Relaxed crystal structures

K2NiCl6 (R-3m), relaxed in r2SCAN+rVV10:
{"group": "R-3m", "cell": {"a": 6.65, "c": 33.238}, "sites": [["K", "6c", 0, 0, 0.2947], ["K", "6c", 0, 0, 0.1246], ["Ni", "3a", 0, 0, 0], ["Ni", "3b", 0, 0, 0.5], ["Cl", "18h", 0.157, 0.843, 0.039], ["Cl", "18h", 0.4925, 0.5075, 0.1286]]}

Li2NiCl6 (P-31m), relaxed in r2SCAN+rVV10:
{"group": "P-31m", "cell": {"a": 5.914, "c": 5.548}, "sites": [["Li", "2d", "1/3", "2/3", 0.5], ["Ni", "1a", 0, 0, 0], ["Cl", "6k", 0.3123, 0, 0.2284]]}
